Relaxed surfaces of PtMnB4Fe3 (P42mc)

Miller indices refer to the conventional cell with roughly a = 3.0 Å, c = 18.6 Å. A slab's termination, or an adsorbate's site, needn't be the most stable one. Unless it was free, the lattice is the bulk crystal's, which may come from another functional.

A (001) slab (8 B, 6 Fe, 2 Mn and 2 Pt atoms, net moment 0.2 μB), relaxed in r2SCAN with the first 8 atoms held:
18
Lattice="2.9756 0 0 0 2.9756 0 0 0 31.1509" pbc="T T F"
Fe 1.488 1.488 12.569
B 0 0 13.183
B 0 1.488 14.175
Fe 1.488 0 14.723
Pt 0 1.488 16.428
Mn 1.488 0 18.069
B 0 1.488 18.717
B 1.488 1.488 19.694
Pt 1.488 0 7.229
Mn 0 1.488 8.778
B 1.488 0 9.432
B 1.488 1.488 10.406
Fe 0 0 11.011
Fe 0 0 20.308
Fe 1.488 1.488 21.844
B 0 0 22.5
B 1.488 0 23.566
Fe 0 1.488 23.905

A (001) slab (8 B, 6 Fe, 2 Mn and 2 Pt atoms, net moment 0.3 μB), relaxed in r2SCAN with the first 8 atoms held:
18
Lattice="2.9756 0 0 0 2.9756 0 0 0 31.2141" pbc="T T F"
B 0 0 11.542
B 0 1.488 12.534
Fe 1.488 0 13.082
Pt 0 1.488 14.787
Mn 1.488 0 16.428
B 0 1.488 17.076
B 1.488 1.488 18.052
Fe 0 0 18.657
Mn 0 1.488 7.13
B 1.488 0 7.762
B 1.488 1.488 8.763
Fe 0 0 9.375
Fe 1.488 1.488 10.93
Fe 1.488 1.488 20.223
B 0 0 20.81
B 1.488 0 21.817
Fe 0 1.488 22.378
Pt 1.488 0 23.957

A (112) slab (48 B, 36 Fe, 12 Mn and 12 Pt atoms), relaxed in r2SCAN with the first 36 atoms held:
108
Lattice="4.2081 0 0 0 19.046 0 0 0 25.5439" pbc="T T F"
B 1.052 5.245 11.244
B 1.052 14.768 11.244
B 2.104 1.336 11.437
Fe 3.156 5.779 11.365
B 0 10.859 11.437
Fe 3.156 15.302 11.365
Fe 0 1.926 11.571
Fe 2.104 11.449 11.571
Pt 1.052 7.441 11.742
Pt 1.052 16.964 11.742
Fe 2.104 3.445 11.915
Fe 0 12.968 11.915
B 0 4.044 12.051
Mn 3.156 9.042 12.104
B 2.104 13.567 12.051
Mn 3.156 18.565 12.104
B 1.052 0.151 12.248
B 1.052 9.674 12.248
B 3.156 4.78 13.296
B 3.156 14.303 13.296
Fe 1.052 5.314 13.417
Fe 1.052 14.837 13.417
B 0 0.871 13.489
B 2.104 10.394 13.489
Fe 2.104 1.461 13.623
Fe 0 10.984 13.623
Pt 3.156 6.976 13.794
Pt 3.156 16.499 13.794
Fe 0 2.981 13.967
Fe 2.104 12.503 13.967
B 2.104 3.58 14.103
B 0 13.103 14.103
Mn 1.052 8.577 14.156
Mn 1.052 18.1 14.156
B 3.156 9.209 14.3
B 3.156 18.732 14.3
B 1.035 6.213 7.195
B 1.069 15.736 7.195
Fe 3.108 6.77 7.325
Fe 3.204 16.293 7.325
B 2.068 2.355 7.401
B 0.036 11.878 7.401
Fe 4.132 2.887 7.61
Fe 2.18 12.41 7.609
B 4.182 4.983 7.742
Pt 1.054 8.333 7.656
B 2.13 14.506 7.742
Pt 1.05 17.856 7.656
Mn 3.122 0.409 7.773
Mn 3.191 9.932 7.773
Fe 2.064 4.387 7.871
Fe 0.04 13.91 7.871
B 1.031 1.082 7.953
B 1.073 10.605 7.953
B 3.165 5.689 9.168
B 3.147 15.212 9.168
B 4.2 1.73 9.328
Fe 1.028 6.254 9.335
B 2.112 11.253 9.328
Fe 1.076 15.777 9.335
Fe 2.081 2.381 9.556
Fe 0.023 11.904 9.556
Pt 3.152 7.916 9.698
Pt 3.16 17.439 9.698
Fe 4.203 3.9 9.86
Fe 2.109 13.423 9.86
B 2.104 4.507 10.015
Mn 1.044 9.502 10.005
B 0 14.03 10.015
Mn 1.06 19.024 10.005
B 3.155 0.607 10.169
B 3.157 10.13 10.169
B 1.041 4.311 15.343
B 1.063 13.834 15.343
B 2.114 0.388 15.544
Fe 3.141 4.868 15.522
B 4.198 9.911 15.544
Fe 3.171 14.391 15.522
Fe 0.02 0.993 15.689
Fe 2.084 10.516 15.689
Pt 1.034 6.515 15.866
Pt 1.07 16.038 15.866
Fe 2.12 2.525 15.977
Fe 4.192 12.048 15.977
B 4.189 3.168 16.178
Mn 3.133 8.101 16.209
B 2.124 12.691 16.178
Mn 3.179 17.624 16.209
B 1.041 8.745 16.402
B 1.063 18.268 16.402
B 3.174 3.846 17.622
Fe 1.101 4.37 17.593
B 3.138 13.37 17.622
Fe 1.003 13.893 17.593
Fe 2.167 0.511 17.679
Fe 4.145 10.034 17.679
B 2.054 9.434 17.776
B 0.05 18.957 17.776
Fe 0.076 2.04 17.939
Pt 3.142 6.066 17.879
Fe 2.028 11.563 17.939
Pt 3.17 15.589 17.879
B 2.157 2.559 18.144
B 4.155 12.082 18.144
Mn 1.008 7.564 18.411
B 3.144 8.253 18.375
Mn 1.096 17.087 18.411
B 3.168 17.776 18.375

A (110) slab (40 B, 30 Fe, 10 Mn and 10 Pt atoms), relaxed in r2SCAN:
90
Lattice="4.2081 0 0 0 18.5752 0 0 0 24.8004" pbc="T T F"
Mn 3.122 1.6 7.02
Pt 1.049 0.038 7.225
B 1.047 2.252 7.221
B 1.063 16.441 7.217
Fe 3.205 17.018 7.207
B 2.134 15.365 8.006
B 4.162 3.256 8.072
B 2.055 5.901 8.24
B 0.04 12.708 8.191
Fe 2.051 3.811 8.297
Fe 4.134 5.355 8.331
Fe 2.185 13.281 8.285
Fe 0.04 14.799 8.254
B 1.032 7.057 8.995
Mn 3.2 10.88 8.973
B 1.082 11.572 8.974
Fe 3.109 7.55 9.157
Pt 1.065 9.267 9.172
Pt 3.148 0.048 9.314
Mn 1.037 1.638 9.318
B 3.153 2.296 9.276
B 3.142 16.344 9.251
Fe 1.069 16.927 9.31
B 2.111 12.504 10.193
Fe 4.195 3.862 10.34
B 0.021 6.08 10.281
Fe 0.022 13.191 10.288
Fe 2.103 14.739 10.294
B 4.2 15.374 10.339
B 2.094 3.242 10.372
Fe 2.093 5.416 10.354
Fe 1.069 7.614 11.247
Pt 3.168 9.287 11.232
Mn 1.051 10.912 11.207
B 3.162 11.57 11.24
B 3.174 7.032 11.342
Mn 3.149 1.632 11.44
B 1.048 2.274 11.437
B 1.039 16.351 11.401
Fe 3.142 16.908 11.377
Pt 1.042 0.012 11.457
B 0.002 12.536 12.33
Fe 2.107 13.156 12.329
Fe 0.002 5.433 12.395
B 2.105 6.066 12.394
Fe 0.002 14.721 12.406
B 2.105 15.353 12.406
B 0.002 3.248 12.471
Fe 2.107 3.868 12.471
Pt 1.042 9.3 13.344
B 1.039 7.064 13.399
Fe 3.141 7.621 13.423
Mn 3.149 10.92 13.361
B 1.048 11.561 13.364
B 3.174 16.319 13.459
Pt 3.168 0 13.569
Mn 1.051 1.625 13.594
B 3.162 2.282 13.561
Fe 1.069 16.902 13.553
B 2.094 12.53 14.429
Fe 2.093 14.704 14.447
Fe 0.022 3.903 14.512
Fe 2.103 5.451 14.506
B 4.2 6.087 14.461
Fe 4.195 13.15 14.46
B 0.021 15.367 14.52
B 2.111 3.217 14.608
B 3.142 7.056 15.549
Fe 1.069 7.639 15.49
Pt 3.148 9.335 15.487
Mn 1.038 10.925 15.483
B 3.153 11.583 15.524
Fe 3.109 16.837 15.643
Pt 1.066 18.555 15.629
Mn 3.2 1.592 15.828
B 1.082 2.284 15.826
B 1.032 16.345 15.806
Fe 2.185 3.993 16.516
Fe 0.04 5.511 16.547
Fe 2.051 13.099 16.503
Fe 4.134 14.643 16.469
B 0.04 3.421 16.609
B 2.055 15.189 16.561
B 4.162 12.544 16.729
B 2.134 6.077 16.794
B 1.063 7.153 17.584
Fe 3.205 7.731 17.594
Pt 1.049 9.326 17.576
B 1.047 11.54 17.58
Mn 3.122 10.888 17.78

A (111) slab (40 B, 30 Fe, 10 Mn and 10 Pt atoms, net moment 0.5 μB), relaxed in r2SCAN with the first 34 atoms held:
90
Lattice="4.2081 0 0 2.1041 18.694 0 0 0 24.6236" pbc="T T F"
Fe 4.208 12.612 10.344
Fe 2.104 14.16 10.52
B 4.208 14.77 10.589
B 3.156 6.409 10.7
Fe 1.052 6.953 10.762
Pt 3.156 8.647 10.954
Mn 5.26 10.278 11.139
B 3.156 10.922 11.212
B 4.208 2.545 11.321
Fe 2.104 3.146 11.389
Fe 4.208 4.694 11.565
B 2.104 5.305 11.634
B 5.26 15.638 11.746
Fe 3.156 16.182 11.807
Pt 5.26 17.876 11.999
Mn 1.052 0.812 12.184
B 3.156 1.457 12.257
B 4.208 11.774 12.367
Fe 2.104 12.375 12.435
Fe 4.208 13.923 12.61
B 2.104 14.533 12.679
B 1.052 6.172 12.791
Fe 3.156 6.717 12.853
Pt 1.052 8.41 13.045
Mn 3.156 10.041 13.229
B 5.26 10.685 13.302
B 2.104 2.308 13.412
Fe 4.208 2.909 13.48
Fe 2.104 4.458 13.656
B 4.208 5.068 13.725
B 3.156 15.401 13.836
Fe 5.26 15.945 13.898
Pt 3.156 17.639 14.09
Mn 3.156 0.575 14.275
B 4.172 3.106 7.186
Fe 2.029 3.671 7.364
Fe 4.146 5.132 7.532
B 2.063 5.719 7.484
B 5.278 16.16 7.609
Fe 3.205 16.732 7.676
Mn 1.013 1.243 7.792
Pt 5.256 18.32 7.845
B 3.131 1.91 7.882
B 4.245 12.338 8.231
B 2.133 14.996 8.278
B 1.03 6.719 8.435
Fe 2.176 12.897 8.388
Fe 4.246 14.416 8.474
Fe 3.108 7.2 8.64
Pt 1.058 8.862 8.911
Mn 3.191 10.455 8.861
B 5.283 11.141 8.939
B 2.089 2.718 9.19
Fe 4.177 3.383 9.347
Fe 2.089 4.919 9.527
B 4.222 5.584 9.554
B 3.145 15.855 9.629
Fe 5.281 16.434 9.731
Pt 3.157 18.124 9.906
Mn 3.16 1.043 10.05
B 1.047 1.679 10.138
B 2.104 11.942 10.234
B 1.046 1.238 14.387
B 2.096 11.525 14.454
Fe 4.192 12.141 14.535
Fe 2.091 13.69 14.663
B 4.224 14.352 14.786
B 3.139 5.902 14.905
Fe 1.072 6.485 14.929
Pt 3.147 8.199 15.127
Mn 5.244 9.808 15.319
B 3.152 10.46 15.438
Fe 2.156 2.639 15.534
B 4.244 2.07 15.687
Fe 4.253 4.24 15.716
B 2.12 4.748 16.009
B 5.239 15.179 16.133
Fe 3.103 15.707 16.061
Pt 5.267 17.407 16.129
B 3.171 0.938 16.403
Mn 1.09 0.267 16.506
Fe 2.047 11.872 16.569
B 4.162 11.281 16.741
Fe 4.132 13.42 16.662
B 2.051 13.962 16.807
B 1.078 5.76 16.93
Fe 3.206 6.327 16.987
Pt 1.046 7.94 17.169
B 5.25 10.165 17.458
Mn 3.118 9.486 17.573

A (113) slab (48 B, 36 Fe, 12 Mn and 12 Pt atoms, net moment 0.2 μB), relaxed in r2SCAN with the first 40 atoms held:
108
Lattice="4.2081 0 0 2.1041 19.6185 0 0 0 26.1784" pbc="T T F"
B 4.208 3.024 11.022
Pt 1.052 6.434 11.07
B 4.208 9.865 11.124
Fe 2.104 10.438 11.319
B 5.26 13.773 11.341
Fe 3.156 14.291 11.517
Mn 3.156 7.988 11.598
B 1.052 8.602 11.806
Fe 4.208 11.913 11.82
B 2.104 12.495 12.018
Pt 5.26 15.905 12.066
B 2.104 19.336 12.12
Fe 2.104 0.29 12.315
B 3.156 3.625 12.337
Fe 1.052 4.144 12.513
Mn 3.156 17.459 12.594
Fe 4.208 1.765 12.816
B 5.26 18.073 12.802
B 2.104 2.347 13.014
Pt 3.156 5.757 13.062
B 2.104 9.188 13.117
Fe 4.208 9.761 13.311
B 3.156 13.096 13.333
Fe 5.26 13.614 13.51
Mn 1.052 7.311 13.59
B 3.156 7.925 13.799
Fe 2.104 11.236 13.813
B 4.208 11.818 14.01
Pt 3.156 15.228 14.058
B 4.208 18.659 14.113
B 1.052 2.948 14.329
Fe 2.104 19.231 14.307
Fe 3.156 3.467 14.506
Mn 5.26 16.782 14.586
Fe 2.104 1.088 14.809
B 3.156 17.396 14.795
B 4.208 1.67 15.006
Pt 1.052 5.08 15.054
B 4.208 8.511 15.109
Fe 2.104 9.084 15.303
B 4.243 11.326 7.229
B 5.286 15.174 7.41
Mn 3.208 9.342 7.529
Fe 2.2 11.839 7.481
Fe 3.207 15.718 7.599
B 5.282 10.086 7.757
B 2.133 13.897 7.839
Fe 4.249 13.306 7.907
Pt 5.26 17.233 8.09
B 4.171 1.164 8.209
B 3.131 5.025 8.401
Mn 3.122 18.809 8.381
Fe 2.029 1.672 8.473
Fe 0.991 5.566 8.583
B 5.239 19.458 8.627
B 2.074 3.747 8.826
Fe 4.167 3.136 8.887
Pt 3.142 7.093 9.038
B 2.114 10.517 9.123
B 3.146 14.452 9.331
Mn 1.042 8.634 9.434
Fe 4.227 11.135 9.402
Fe 5.285 14.991 9.55
B 3.153 9.261 9.796
Fe 2.109 12.6 9.834
B 4.206 13.185 10.047
B 2.096 0.337 10.064
Pt 3.16 16.6 10.083
B 1.063 4.293 10.317
Fe 4.186 0.959 10.355
Fe 3.13 4.825 10.544
Mn 5.267 18.142 10.553
Fe 2.098 2.436 10.82
B 3.154 18.75 10.783
B 5.276 12.414 15.318
Mn 3.148 6.611 15.587
Fe 3.175 12.949 15.551
B 1.053 7.25 15.831
Fe 4.203 10.577 15.764
B 2.132 11.192 16.028
Pt 5.283 14.545 16.065
B 2.118 17.951 16.105
B 3.148 2.274 16.326
Fe 4.236 18.528 16.306
Fe 1.049 2.805 16.5
Mn 3.185 16.078 16.57
Fe 4.234 0.406 16.753
B 5.278 16.689 16.826
B 2.099 1.004 16.999
Pt 3.161 4.447 17.222
Fe 4.155 8.405 17.235
B 2.069 7.811 17.26
B 3.149 11.71 17.533
Fe 5.221 12.238 17.565
Mn 1.021 5.935 17.711
Fe 2.034 9.892 17.663
B 3.156 6.59 17.772
B 4.167 10.38 17.924
Pt 3.179 13.881 18.025
Fe 2.18 17.813 18.231
B 4.271 17.216 18.264
B 1.104 1.44 18.522
Fe 3.231 1.997 18.532
Mn 5.312 15.3 18.713
B 3.176 15.988 18.743
Fe 4.31 19.292 18.66
B 0.065 0.149 18.93
Pt 1.092 3.502 18.91
